Relaxed surfaces of La3Ga5O12 (Ia-3d)

Miller indices refer to the conventional cell with roughly a = 12.6 Å. A slab's termination, or an adsorbate's site, needn't be the most stable one. Unless it was free, the lattice is the bulk crystal's, which may come from another functional.

A (100) slab with GaLa7O14 beyond the crystal's formula (Ga76La52O194), relaxed in PBEsol:
322
Lattice="17.8533 0 0 0 17.8533 0 0 0 28.8446" pbc="T T F"
O 3.842 0.433 7.896
La 2.396 1.978 8.112
La 11.19 2.237 8.159
La 2.229 11.151 8.165
La 11.158 11.162 8.175
O 0.766 0.288 8.515
O 9.338 0.973 8.507
O 13.047 3.506 8.511
O 3.603 4.104 8.485
O 9.893 9.288 8.509
O 0.358 9.871 8.503
O 4.1 12.4 8.503
O 12.427 13.032 8.517
O 6.16 1.083 9.195
O 16.241 3.399 9.174
O 10.017 6.064 9.171
O 3.398 7.328 9.166
O 14.983 10 9.17
O 7.328 12.308 9.172
O 1.03 14.932 9.153
O 12.32 16.256 9.185
O 7.206 5.081 9.386
O 17.269 6.168 9.402
O 14.038 7.18 9.397
O 6.208 8.289 9.391
O 16.087 14.011 9.422
O 8.305 15.132 9.378
O 5.079 16.027 9.414
O 15.118 17.24 9.4
Ga 4.528 17.847 9.617
La 16.761 1.134 9.713
Ga 7.919 1.177 9.712
La 5.546 3.294 9.682
Ga 14.465 3.31 9.721
Ga 3.34 5.504 9.667
La 12.303 5.603 9.688
La 1.125 7.779 9.692
Ga 10.08 7.861 9.712
La 7.788 10.023 9.69
Ga 16.785 10.061 9.703
Ga 5.526 12.243 9.709
La 14.52 12.286 9.705
La 3.334 14.519 9.675
Ga 12.243 14.459 9.72
Ga 1.079 16.738 9.68
La 10.037 16.715 9.681
O 11.762 0.938 9.946
O 10.591 3.536 9.937
Ga 17.739 4.426 9.929
Ga 8.932 4.628 9.937
Ga 4.482 8.76 9.929
Ga 13.558 8.903 9.935
O 2.828 9.852 9.942
O 12.453 10.562 9.946
O 9.859 11.755 9.944
O 1.63 12.429 9.944
Ga 8.749 13.409 9.933
Ga 17.818 13.524 9.943
O 0.914 2.791 9.952
Ga 13.403 17.702 9.954
O 3.566 1.766 10.146
O 14.405 1.601 10.446
O 7.938 2.897 10.417
O 1.633 5.48 10.41
O 11.794 7.905 10.415
O 5.491 10.526 10.414
O 16.827 11.771 10.417
O 10.527 14.414 10.418
O 2.799 16.797 10.364
O 17.149 8.718 10.95
O 14.096 4.658 10.966
O 4.662 5.177 10.963
O 8.732 8.218 10.956
O 5.159 13.581 10.953
O 13.58 14.099 10.972
La 6.663 15.676 11.044
O 17.637 17.117 10.994
O 8.262 17.668 10.951
La 6.685 6.676 11.069
La 15.643 6.671 11.065
La 15.627 15.632 11.085
Ga 11.171 2.239 11.236
Ga 2.233 11.148 11.238
Ga 11.155 11.161 11.239
Ga 2.196 2.291 11.259
O 5.217 17.694 11.551
O 17.062 4.621 11.697
O 8.764 5.276 11.701
O 4.632 8.131 11.699
O 14.199 8.758 11.702
O 8.119 13.565 11.697
O 17.689 14.18 11.71
O 13.563 17.054 11.718
O 16.822 1.6 12.198
O 5.509 2.883 12.168
O 11.785 5.49 12.157
O 1.607 7.909 12.156
O 7.904 10.537 12.154
O 14.413 11.786 12.165
O 2.848 14.421 12.158
O 10.545 16.833 12.158
O 1.735 0.907 12.438
O 9.819 1.786 12.408
O 12.512 2.692 12.42
O 10.698 9.812 12.415
O 0.883 10.698 12.417
O 3.577 11.614 12.413
O 11.616 12.506 12.416
O 2.656 3.629 12.469
Ga 8.91 0 12.809
Ga 5.583 1.131 12.814
Ga 4.462 4.488 12.814
Ga 13.413 4.47 12.823
Ga 8.918 8.907 12.817
Ga 17.834 8.921 12.816
Ga 4.476 13.417 12.808
Ga 13.398 13.415 12.829
La 3.362 16.77 12.774
La 14.546 1.067 12.898
Ga 16.727 3.303 12.946
La 7.778 3.393 12.865
La 1.087 5.595 12.866
Ga 10.091 5.597 12.935
Ga 3.301 7.805 12.934
La 12.318 7.79 12.863
La 5.597 10.01 12.859
Ga 14.523 10.089 12.935
Ga 7.792 12.234 12.927
La 16.718 12.319 12.875
La 9.996 14.535 12.858
Ga 12.23 16.725 12.946
Ga 17.847 17.83 12.86
Ga 1.161 14.54 12.951
O 6.223 5.36 13.207
O 14.274 6.224 13.204
O 16.963 7.177 13.199
O 7.17 8.049 13.203
O 15.149 14.275 13.221
O 5.346 15.166 13.179
O 8.052 16.1 13.198
O 16.087 16.967 13.227
O 7.342 1.074 13.46
O 14.959 3.382 13.517
O 3.387 6.056 13.524
O 10.014 7.36 13.514
O 16.283 10.013 13.513
O 6.033 12.312 13.507
O 12.304 14.962 13.519
O 1.08 16.291 13.539
O 4.295 0.745 14.114
O 12.634 0.192 14.191
O 0.182 3.724 14.185
O 9.683 4.283 14.18
O 3.712 9.123 14.178
O 13.203 9.681 14.178
O 9.113 12.637 14.172
O 0.75 13.21 14.187
La 2.232 2.223 14.422
La 11.158 2.239 14.422
Ga 6.695 6.704 14.423
Ga 15.622 6.704 14.421
La 2.232 11.169 14.422
La 11.158 11.162 14.422
Ga 6.69 15.622 14.399
Ga 15.626 15.622 14.445
O 9.682 0.192 14.654
O 0.168 0.745 14.731
O 4.281 3.724 14.66
O 12.633 4.283 14.665
O 0.751 9.123 14.667
O 9.113 9.681 14.667
O 13.203 12.637 14.673
O 3.714 13.21 14.657
O 7.357 3.382 15.328
O 1.076 6.056 15.321
O 12.303 7.36 15.331
O 6.034 10.013 15.331
O 16.284 12.312 15.337
O 10.013 14.962 15.325
O 3.383 16.291 15.306
O 14.974 1.074 15.384
O 16.094 5.36 15.637
O 8.042 6.224 15.641
O 5.354 7.177 15.646
O 15.146 8.049 15.642
O 7.168 14.275 15.624
O 14.265 16.1 15.646
O 6.23 16.967 15.617
O 16.97 15.166 15.666
La 7.771 1.067 15.946
Ga 5.59 3.303 15.899
Ga 12.225 5.597 15.91
Ga 1.162 7.805 15.91
Ga 7.794 10.089 15.91
Ga 14.524 12.234 15.918
Ga 3.302 14.54 15.894
Ga 10.087 16.725 15.899
Ga 13.406 0 16.035
Ga 16.733 1.131 16.031
La 14.539 3.393 15.98
Ga 0.002 4.488 16.03
Ga 8.904 4.47 16.021
La 3.377 5.595 15.978
La 9.998 7.79 15.982
Ga 4.483 8.921 16.028
Ga 13.399 8.907 16.027
La 16.72 10.01 15.986
La 5.599 12.319 15.969
Ga 8.919 13.415 16.015
Ga 17.841 13.417 16.037
La 12.321 14.535 15.987
Ga 4.47 17.83 15.985
La 1.101 16.77 16.071
O 2.729 0.907 16.407
O 12.498 1.786 16.436
O 9.805 2.692 16.424
O 1.808 3.629 16.375
O 11.618 9.812 16.43
O 3.581 10.698 16.428
O 0.886 11.614 16.431
O 10.7 12.506 16.428
O 5.495 1.6 16.647
O 16.808 2.883 16.676
O 10.532 5.49 16.688
O 2.856 7.909 16.689
O 14.412 10.537 16.69
O 7.904 11.786 16.68
O 1.615 14.421 16.687
O 11.772 16.833 16.687
O 5.255 4.621 17.148
O 13.553 5.276 17.143
O 17.684 8.131 17.145
O 8.118 8.758 17.143
O 14.198 13.565 17.147
O 4.628 14.18 17.134
O 8.754 17.054 17.127
O 17.1 17.694 17.294
Ga 11.146 2.239 17.609
Ga 2.267 2.291 17.586
Ga 2.231 11.148 17.607
Ga 11.161 11.161 17.605
La 6.674 6.671 17.779
La 15.632 6.676 17.776
La 6.69 15.632 17.76
La 15.654 15.676 17.801
O 8.22 4.658 17.879
O 17.655 5.177 17.882
O 13.584 8.218 17.888
O 5.168 8.718 17.895
O 17.158 13.581 17.891
O 8.736 14.099 17.872
O 4.68 17.117 17.851
O 14.055 17.668 17.894
O 7.911 1.601 18.399
O 14.378 2.897 18.428
O 2.83 5.48 18.434
O 10.523 7.905 18.429
O 16.826 10.526 18.431
O 5.49 11.771 18.427
O 11.79 14.414 18.427
O 1.664 16.797 18.481
O 0.897 1.766 18.699
O 10.555 0.938 18.899
O 3.549 2.791 18.893
O 11.725 3.536 18.907
Ga 4.578 4.426 18.915
Ga 13.385 4.628 18.908
Ga 17.835 8.76 18.916
Ga 8.759 8.903 18.909
O 1.635 9.852 18.903
O 9.864 10.562 18.899
O 12.457 11.755 18.901
O 2.834 12.429 18.901
Ga 13.567 13.409 18.912
Ga 4.498 13.524 18.901
Ga 8.914 17.702 18.89
La 5.556 1.134 19.131
Ga 14.397 1.177 19.133
Ga 7.851 3.31 19.124
Ga 12.236 7.861 19.132
Ga 5.532 10.061 19.142
Ga 16.791 12.243 19.135
La 7.797 12.286 19.14
Ga 10.074 14.459 19.124
La 16.771 3.294 19.163
Ga 1.123 5.504 19.178
La 10.014 5.603 19.156
La 3.339 7.779 19.153
La 14.529 10.023 19.154
La 1.129 14.519 19.17
Ga 3.385 16.738 19.164
La 12.279 16.715 19.163
Ga 17.789 17.847 19.227
O 5.047 6.168 19.443
O 8.278 7.18 19.447
O 6.23 14.011 19.423
O 17.238 16.027 19.43
O 7.199 17.24 19.444
O 15.111 5.081 19.458
O 16.108 8.289 19.453
O 14.012 15.132 19.467
O 16.156 1.083 19.65
O 6.076 3.399 19.671
O 12.3 6.064 19.674
O 1.065 7.328 19.678
O 7.334 10 19.675
O 14.989 12.308 19.673
O 3.434 14.932 19.691
O 9.997 16.256 19.659
O 3.697 0.288 20.329
O 12.979 0.973 20.337
O 9.27 3.506 20.334
O 12.424 9.288 20.336
O 4.105 9.871 20.341
O 0.363 12.4 20.342
O 9.889 13.032 20.328
O 0.861 4.104 20.36
La 2.067 1.978 20.733
La 11.127 2.237 20.685
La 2.234 11.151 20.68
La 11.159 11.162 20.67
O 0.622 0.433 20.949

A (100) slab with GaLa7O14 beyond the crystal's formula (Ga76La52O194, net moment 3.4 μB), relaxed in PBEsol:
322
Lattice="17.8533 0 0 0 17.8533 0 0 0 28.8446" pbc="T T F"
O 4.017 0.522 7.886
La 2.403 2.027 8.136
La 11.195 2.234 8.157
La 2.23 11.147 8.166
La 11.16 11.161 8.175
O 0.827 0.308 8.51
O 9.335 0.966 8.491
O 13.047 3.504 8.51
O 3.573 4.102 8.492
O 9.893 9.286 8.509
O 0.358 9.873 8.503
O 4.102 12.398 8.506
O 12.429 13.031 8.515
O 6.142 1.069 9.206
O 16.244 3.396 9.173
O 10.016 6.063 9.169
O 3.397 7.329 9.166
O 14.983 10.001 9.17
O 7.329 12.304 9.173
O 1.041 14.941 9.158
O 12.323 16.255 9.182
O 7.205 5.071 9.383
O 17.262 6.174 9.398
O 14.035 7.18 9.396
O 6.211 8.281 9.394
O 16.092 14.015 9.416
O 8.31 15.127 9.376
O 5.08 16.012 9.425
O 15.123 17.243 9.394
La 16.765 1.131 9.704
Ga 7.926 1.17 9.696
La 5.539 3.301 9.694
Ga 14.467 3.308 9.72
Ga 3.334 5.512 9.678
La 12.305 5.605 9.686
La 1.119 7.778 9.69
Ga 10.08 7.86 9.713
La 7.787 10.018 9.688
Ga 16.785 10.062 9.704
Ga 5.529 12.237 9.713
La 14.525 12.288 9.701
La 3.344 14.51 9.679
Ga 12.247 14.458 9.72
Ga 1.091 16.746 9.68
La 10.039 16.706 9.679
Ga 4.515 17.817 9.667
O 11.761 0.938 9.944
O 0.919 2.801 9.948
O 10.582 3.529 9.932
Ga 17.732 4.436 9.928
Ga 8.933 4.628 9.931
Ga 4.485 8.758 9.929
Ga 13.557 8.903 9.934
O 2.828 9.852 9.943
O 12.453 10.561 9.946
O 9.862 11.754 9.944
O 1.629 12.43 9.942
Ga 8.754 13.405 9.932
Ga 17.822 13.529 9.94
Ga 13.407 17.702 9.95
O 3.556 1.759 10.149
O 14.409 1.599 10.442
O 7.919 2.882 10.407
O 1.631 5.485 10.418
O 11.791 7.904 10.418
O 5.491 10.521 10.414
O 16.827 11.772 10.418
O 10.534 14.413 10.422
O 2.815 16.815 10.354
O 8.256 17.668 10.942
O 14.097 4.657 10.964
O 4.663 5.177 10.963
O 8.732 8.215 10.958
O 17.148 8.719 10.951
O 5.164 13.572 10.961
O 13.586 14.099 10.97
La 6.667 15.663 11.043
O 17.642 17.123 10.984
La 6.687 6.679 11.073
La 15.64 6.674 11.062
La 15.629 15.631 11.081
Ga 11.168 2.236 11.235
Ga 2.232 11.148 11.238
Ga 11.157 11.16 11.24
Ga 2.19 2.292 11.267
O 5.22 17.693 11.563
O 17.06 4.623 11.696
O 8.764 5.266 11.697
O 4.633 8.128 11.7
O 14.197 8.758 11.701
O 8.123 13.562 11.697
O 17.689 14.182 11.709
O 13.562 17.054 11.713
O 16.824 1.602 12.188
O 5.505 2.882 12.169
O 11.784 5.488 12.155
O 1.607 7.911 12.157
O 7.904 10.535 12.155
O 14.413 11.786 12.164
O 2.849 14.423 12.157
O 10.543 16.835 12.156
O 1.735 0.905 12.439
O 9.815 1.784 12.407
O 12.509 2.692 12.418
O 10.698 9.812 12.415
O 0.882 10.698 12.417
O 3.576 11.615 12.414
O 11.618 12.505 12.417
O 2.657 3.629 12.471
Ga 5.584 1.133 12.825
Ga 4.463 4.49 12.82
Ga 13.412 4.47 12.821
Ga 8.918 8.907 12.818
Ga 17.833 8.921 12.816
Ga 4.478 13.414 12.811
Ga 13.399 13.415 12.828
La 3.366 16.764 12.787
Ga 8.909 17.851 12.809
La 14.545 1.068 12.891
Ga 16.725 3.304 12.942
La 7.779 3.389 12.866
La 1.085 5.597 12.866
Ga 10.091 5.595 12.933
Ga 3.301 7.805 12.934
La 12.317 7.789 12.862
La 5.597 10.01 12.859
Ga 14.522 10.089 12.934
Ga 7.793 12.232 12.928
La 16.718 12.318 12.872
Ga 1.161 14.538 12.949
La 9.997 14.534 12.859
Ga 12.23 16.726 12.942
Ga 17.846 17.832 12.853
O 6.224 5.358 13.209
O 14.273 6.223 13.203
O 16.963 7.177 13.199
O 7.17 8.047 13.203
O 15.149 14.276 13.219
O 5.346 15.165 13.183
O 8.053 16.101 13.2
O 16.089 16.969 13.222
O 7.343 1.073 13.464
O 14.959 3.38 13.516
O 3.387 6.055 13.523
O 10.012 7.356 13.512
O 16.282 10.012 13.513
O 6.034 12.31 13.51
O 12.304 14.963 13.517
O 1.081 16.291 13.535
O 4.295 0.745 14.12
O 12.635 0.192 14.188
O 0.181 3.722 14.182
O 9.682 4.281 14.179
O 3.712 9.122 14.177
O 13.203 9.68 14.177
O 9.113 12.637 14.173
O 0.75 13.21 14.186
La 2.232 2.225 14.422
La 11.158 2.236 14.422
Ga 6.696 6.703 14.426
Ga 15.621 6.703 14.419
La 2.232 11.167 14.422
La 11.158 11.162 14.422
Ga 6.691 15.624 14.402
Ga 15.625 15.624 14.443
O 9.681 0.192 14.657
O 0.169 0.745 14.725
O 4.283 3.722 14.662
O 12.634 4.281 14.665
O 0.751 9.122 14.667
O 9.113 9.68 14.667
O 13.203 12.637 14.672
O 3.713 13.21 14.658
O 7.358 3.38 15.328
O 1.076 6.055 15.322
O 12.304 7.356 15.332
O 6.035 10.012 15.332
O 16.283 12.31 15.334
O 10.013 14.963 15.328
O 3.382 16.291 15.309
O 14.974 1.073 15.38
O 16.093 5.358 15.636
O 8.044 6.223 15.642
O 5.354 7.177 15.646
O 15.146 8.047 15.642
O 7.167 14.276 15.626
O 14.264 16.101 15.645
O 6.227 16.969 15.622
O 16.971 15.165 15.661
Ga 5.591 3.304 15.902
Ga 12.226 5.595 15.911
Ga 1.163 7.805 15.911
Ga 7.794 10.089 15.91
Ga 14.523 12.232 15.917
Ga 3.302 14.538 15.896
Ga 10.087 16.726 15.902
La 7.772 1.068 15.954
Ga 16.733 1.133 16.019
La 14.538 3.389 15.979
Ga 0.001 4.49 16.024
Ga 8.905 4.47 16.023
La 3.379 5.597 15.979
La 9.999 7.789 15.982
Ga 4.484 8.921 16.028
Ga 13.398 8.907 16.027
La 16.72 10.01 15.985
La 5.599 12.318 15.973
Ga 8.917 13.415 16.017
Ga 17.838 13.414 16.034
La 12.32 14.534 15.986
Ga 4.47 17.832 15.991
Ga 13.408 17.851 16.035
La 1.097 16.764 16.058
O 2.729 0.905 16.406
O 12.501 1.784 16.437
O 9.807 2.692 16.426
O 1.806 3.629 16.373
O 11.619 9.812 16.43
O 3.581 10.698 16.427
O 0.887 11.615 16.431
O 10.698 12.505 16.428
O 5.493 1.602 16.656
O 16.811 2.882 16.675
O 10.533 5.488 16.69
O 2.856 7.911 16.688
O 14.413 10.535 16.69
O 7.903 11.786 16.681
O 1.614 14.423 16.688
O 11.774 16.835 16.689
O 5.257 4.623 17.149
O 13.552 5.266 17.147
O 17.683 8.128 17.145
O 8.12 8.758 17.143
O 14.194 13.562 17.148
O 4.628 14.182 17.136
O 8.754 17.054 17.131
O 17.096 17.693 17.281
Ga 11.148 2.236 17.609
Ga 2.274 2.292 17.578
Ga 2.232 11.148 17.607
Ga 11.159 11.16 17.605
La 6.677 6.674 17.783
La 15.629 6.679 17.772
La 6.687 15.631 17.764
La 15.649 15.663 17.802
O 8.22 4.657 17.881
O 17.654 5.177 17.881
O 13.585 8.215 17.887
O 5.168 8.719 17.894
O 17.153 13.572 17.884
O 8.731 14.099 17.874
O 4.674 17.123 17.861
O 14.06 17.668 17.902
O 7.907 1.599 18.403
O 14.397 2.882 18.438
O 2.832 5.485 18.427
O 10.525 7.904 18.426
O 16.826 10.521 18.43
O 5.49 11.772 18.426
O 11.783 14.413 18.422
O 1.648 16.815 18.491
O 0.907 1.759 18.695
O 10.555 0.938 18.9
O 3.544 2.801 18.896
O 11.735 3.529 18.913
Ga 4.584 4.436 18.917
Ga 13.383 4.628 18.913
Ga 17.831 8.758 18.916
Ga 8.759 8.903 18.91
O 1.635 9.852 18.901
O 9.863 10.561 18.899
O 12.455 11.754 18.901
O 2.835 12.43 18.902
Ga 13.563 13.405 18.912
Ga 4.495 13.529 18.904
Ga 8.91 17.702 18.895
La 5.552 1.131 19.141
Ga 14.39 1.17 19.148
Ga 7.849 3.308 19.124
Ga 12.236 7.86 19.131
Ga 5.532 10.062 19.14
Ga 16.788 12.237 19.132
La 7.791 12.288 19.144
Ga 10.069 14.458 19.124
La 16.777 3.301 19.15
Ga 1.129 5.512 19.166
La 10.011 5.605 19.158
La 3.344 7.778 19.154
La 14.529 10.018 19.156
La 1.119 14.51 19.166
Ga 3.372 16.746 19.165
La 12.278 16.706 19.165
Ga 17.802 17.817 19.177
O 5.054 6.174 19.447
O 8.282 7.18 19.449
O 6.224 14.015 19.429
O 17.237 16.012 19.42
O 15.111 5.071 19.461
O 16.105 8.281 19.451
O 14.006 15.127 19.469
O 7.194 17.243 19.451
O 16.175 1.069 19.638
O 6.073 3.396 19.671
O 12.301 6.063 19.676
O 1.066 7.329 19.679
O 7.334 10.001 19.675
O 14.987 12.304 19.671
O 3.423 14.941 19.687
O 9.993 16.255 19.663
O 3.637 0.308 20.335
O 9.27 3.504 20.335
O 12.424 9.286 20.336
O 4.105 9.873 20.342
O 0.361 12.398 20.339
O 9.888 13.031 20.329
O 12.982 0.966 20.353
O 0.89 4.102 20.352
La 2.06 2.027 20.709
La 11.122 2.234 20.688
La 2.233 11.147 20.678
La 11.157 11.161 20.67
O 0.447 0.522 20.958

A (100) slab with GaLa9O16 beyond the crystal's formula (Ga76La54O196, net moment 1.1 μB), relaxed in PBEsol:
326
Lattice="17.8533 0 0 0 17.8533 0 0 0 32.1977" pbc="T T F"
O 8.632 11.27 8.875
La 7.866 13.264 8.985
La 10.866 11.328 9.678
O 9.889 13.437 9.72
La 2.137 11.134 9.841
La 2.232 2.22 9.858
La 11.163 2.234 9.851
O 4.008 12.436 10.138
O 0.957 0.346 10.181
O 9.288 0.932 10.165
O 13.033 3.49 10.178
O 3.498 4.091 10.177
O 9.908 9.223 10.24
O 0.309 9.86 10.185
O 12.629 13.083 10.196
O 6.054 1.046 10.818
O 16.263 3.378 10.846
O 3.362 7.313 10.836
O 7.018 12.358 10.784
O 12.363 16.321 10.796
O 9.995 6.03 10.868
O 14.99 9.958 10.855
O 1.055 14.981 10.86
O 6.182 8.29 10.99
O 8.289 15.077 10.975
O 5.11 16.061 11.035
O 7.177 5.072 11.065
O 17.199 6.2 11.082
O 13.968 7.202 11.078
La 7.824 10.075 11.1
O 16.122 13.973 11.054
O 15.172 17.211 11.084
Ga 12.372 14.517 11.319
Ga 7.851 1.113 11.369
La 16.723 1.09 11.377
La 5.602 3.349 11.365
Ga 14.464 3.318 11.38
Ga 3.308 5.517 11.384
La 12.272 5.597 11.382
La 1.078 7.767 11.375
Ga 10.063 7.838 11.424
Ga 16.756 10.055 11.414
Ga 5.315 12.149 11.45
La 14.463 12.219 11.361
La 3.325 14.532 11.373
La 10.076 16.74 11.366
Ga 1.141 16.78 11.392
O 11.748 0.937 11.622
O 3.532 1.614 11.618
O 0.938 2.814 11.626
O 10.557 3.509 11.622
Ga 17.685 4.479 11.616
Ga 8.899 4.603 11.606
Ga 4.465 8.739 11.585
Ga 13.48 8.933 11.614
O 2.782 9.849 11.601
O 12.441 10.554 11.576
O 1.614 12.438 11.632
Ga 9.276 13.528 11.605
Ga 17.826 13.524 11.629
Ga 13.448 17.719 11.598
Ga 4.641 17.791 11.591
O 9.824 11.68 11.775
O 14.413 1.605 12.086
O 7.897 2.821 12.081
O 1.598 5.47 12.094
O 5.422 10.449 12.085
O 16.827 11.768 12.127
O 2.863 16.821 12.079
O 11.764 7.852 12.167
O 10.733 14.551 12.229
O 14.099 4.653 12.633
O 4.657 5.157 12.623
O 8.676 8.24 12.604
O 5.102 13.556 12.645
O 13.642 14.116 12.648
O 8.222 17.614 12.607
La 6.708 6.72 12.706
La 15.594 6.708 12.745
O 17.142 8.715 12.657
La 6.722 15.525 12.7
La 15.625 15.594 12.746
O 17.667 17.137 12.651
Ga 2.239 2.215 12.917
Ga 11.154 2.224 12.922
Ga 2.204 11.128 12.919
Ga 11.202 11.083 12.899
O 8.241 13.561 13.265
O 17.046 4.621 13.383
O 8.755 5.245 13.371
O 4.631 8.096 13.354
O 14.175 8.757 13.38
O 17.673 14.174 13.393
O 13.559 17.058 13.363
O 5.277 17.648 13.357
O 16.832 1.595 13.844
O 5.482 2.836 13.822
O 11.788 5.451 13.846
O 1.605 7.892 13.839
O 7.891 10.525 13.801
O 2.835 14.408 13.844
O 10.527 16.863 13.838
O 14.41 11.767 13.855
O 1.774 0.871 14.097
O 9.8 1.769 14.09
O 12.509 2.669 14.094
O 2.692 3.565 14.09
O 10.725 9.766 14.119
O 0.867 10.683 14.105
O 3.564 11.595 14.079
O 11.644 12.468 14.093
Ga 8.917 8.923 14.445
La 14.531 1.063 14.548
La 7.783 3.377 14.531
Ga 4.471 4.477 14.485
Ga 13.411 4.455 14.501
La 1.07 5.593 14.544
Ga 17.822 8.906 14.517
La 5.636 9.986 14.512
Ga 7.837 12.234 14.508
Ga 4.473 13.381 14.502
Ga 13.387 13.387 14.486
La 3.388 16.704 14.532
Ga 8.895 17.836 14.483
Ga 17.844 17.82 14.508
Ga 5.595 1.136 14.584
Ga 16.724 3.291 14.616
Ga 10.088 5.573 14.604
Ga 3.309 7.782 14.597
La 12.314 7.775 14.572
Ga 14.508 10.072 14.63
La 16.682 12.308 14.576
Ga 1.149 14.509 14.623
La 10.001 14.539 14.599
Ga 12.226 16.73 14.59
O 6.219 5.332 14.864
O 14.283 6.198 14.889
O 16.967 7.154 14.893
O 7.165 8.027 14.87
O 15.146 14.265 14.901
O 5.343 15.133 14.865
O 8.033 16.078 14.858
O 16.094 16.957 14.893
O 6.066 12.314 15.127
O 7.353 1.065 15.173
O 14.963 3.362 15.195
O 3.377 6.021 15.183
O 10 7.331 15.167
O 16.275 10.001 15.205
O 12.31 14.97 15.174
O 1.08 16.271 15.202
O 4.281 0.74 15.839
O 9.675 4.252 15.848
O 3.718 9.099 15.84
O 9.103 12.642 15.826
O 12.648 0.174 15.854
O 0.187 3.7 15.86
O 13.207 9.664 15.882
O 0.749 13.184 15.864
La 2.232 2.223 16.099
La 11.158 2.214 16.099
Ga 6.695 6.68 16.082
Ga 15.621 6.68 16.116
La 2.232 11.127 16.099
La 11.158 11.15 16.099
Ga 6.689 15.609 16.083
Ga 15.627 15.609 16.115
O 9.669 0.174 16.344
O 4.277 3.7 16.337
O 9.109 9.664 16.316
O 3.714 13.184 16.334
O 0.183 0.74 16.359
O 12.641 4.252 16.35
O 0.745 9.099 16.358
O 13.214 12.642 16.372
O 14.964 1.065 17.025
O 7.354 3.362 17.002
O 1.086 6.021 17.014
O 12.316 7.331 17.031
O 6.042 10.001 16.993
O 10.007 14.97 17.024
O 3.383 16.271 16.996
O 16.25 12.314 17.071
O 16.098 5.332 17.334
O 8.034 6.198 17.308
O 5.349 7.154 17.305
O 15.151 8.027 17.328
O 7.171 14.265 17.296
O 16.974 15.133 17.333
O 14.284 16.078 17.34
O 6.222 16.957 17.305
La 7.785 1.063 17.65
Ga 16.722 1.136 17.613
Ga 5.593 3.291 17.581
Ga 12.229 5.573 17.593
Ga 1.155 7.782 17.6
La 10.003 7.775 17.625
Ga 7.808 10.072 17.568
La 5.635 12.308 17.622
Ga 3.315 14.509 17.575
La 12.315 14.539 17.599
Ga 10.091 16.73 17.608
La 14.534 3.377 17.667
Ga 8.906 4.455 17.697
Ga 17.845 4.477 17.713
La 3.393 5.593 17.653
Ga 4.495 8.906 17.681
La 16.68 9.986 17.686
Ga 14.48 12.234 17.69
Ga 8.929 13.387 17.712
Ga 17.844 13.381 17.695
La 1.075 16.704 17.666
Ga 4.473 17.82 17.69
Ga 13.421 17.836 17.714
Ga 13.4 8.923 17.753
O 2.689 0.871 18.1
O 12.516 1.769 18.107
O 9.808 2.669 18.104
O 1.771 3.565 18.107
O 11.592 9.766 18.079
O 3.596 10.683 18.092
O 0.9 11.595 18.119
O 10.673 12.468 18.105
O 7.907 11.767 18.343
O 5.484 1.595 18.354
O 16.835 2.836 18.376
O 10.529 5.451 18.352
O 2.859 7.892 18.359
O 14.425 10.525 18.397
O 1.628 14.408 18.354
O 11.79 16.863 18.359
O 5.271 4.621 18.815
O 13.562 5.245 18.826
O 17.686 8.096 18.844
O 8.142 8.757 18.817
O 4.644 14.174 18.805
O 8.758 17.058 18.835
O 17.039 17.648 18.841
O 14.075 13.561 18.932
Ga 2.224 2.215 19.281
Ga 11.162 2.224 19.276
Ga 2.259 11.128 19.279
Ga 11.115 11.083 19.298
La 6.722 6.708 19.453
La 15.609 6.72 19.491
O 5.175 8.715 19.541
O 8.675 14.116 19.549
La 15.594 15.525 19.498
La 6.691 15.594 19.452
O 4.65 17.137 19.547
O 8.218 4.653 19.565
O 17.66 5.157 19.575
O 13.64 8.24 19.594
O 17.214 13.556 19.552
O 14.095 17.614 19.591
O 10.553 7.852 20.031
O 11.583 14.551 19.969
O 7.904 1.605 20.112
O 14.419 2.821 20.116
O 2.865 5.47 20.104
O 16.895 10.449 20.113
O 5.49 11.768 20.07
O 1.601 16.821 20.119
O 12.492 11.68 20.423
O 10.569 0.937 20.576
O 0.931 1.614 20.579
O 3.525 2.814 20.571
O 11.759 3.509 20.575
Ga 4.631 4.479 20.581
Ga 13.418 4.603 20.592
Ga 17.851 8.739 20.613
Ga 8.837 8.933 20.584
O 1.682 9.849 20.597
O 9.875 10.554 20.622
O 2.849 12.438 20.566
Ga 4.49 13.524 20.569
Ga 13.04 13.528 20.593
Ga 8.869 17.719 20.6
Ga 17.675 17.791 20.606
Ga 17.002 12.149 20.748
La 5.593 1.09 20.821
Ga 14.466 1.113 20.828
Ga 7.853 3.318 20.818
La 16.714 3.349 20.832
Ga 1.155 5.517 20.814
La 10.044 5.597 20.816
La 3.385 7.767 20.823
Ga 12.253 7.838 20.774
Ga 5.561 10.055 20.783
La 7.853 12.219 20.837
La 1.138 14.532 20.825
La 12.241 16.74 20.831
Ga 3.322 16.78 20.806
Ga 9.945 14.517 20.878
O 15.14 5.072 21.132
O 5.117 6.2 21.115
O 8.348 7.202 21.119
La 14.493 10.075 21.098
O 6.194 13.973 21.144
O 7.144 17.211 21.113
O 16.135 8.29 21.208
O 14.028 15.077 21.223
O 17.206 16.061 21.163
O 12.322 6.03 21.329
O 7.327 9.958 21.342
O 3.408 14.981 21.338
O 16.263 1.046 21.379
O 6.053 3.378 21.352
O 1.101 7.313 21.362
O 15.299 12.358 21.413
O 9.953 16.321 21.402
O 3.507 0.346 22.017
O 13.028 0.932 22.032
O 9.284 3.49 22.02
O 0.966 4.091 22.02
O 12.409 9.223 21.957
O 4.155 9.86 22.012
O 9.687 13.083 22.002
O 0.455 12.436 22.06
La 2.231 2.22 22.34
La 11.154 2.234 22.347
La 2.326 11.134 22.357
La 11.45 11.328 22.519
O 12.428 13.437 22.478
La 14.451 13.264 23.213
O 13.685 11.27 23.322
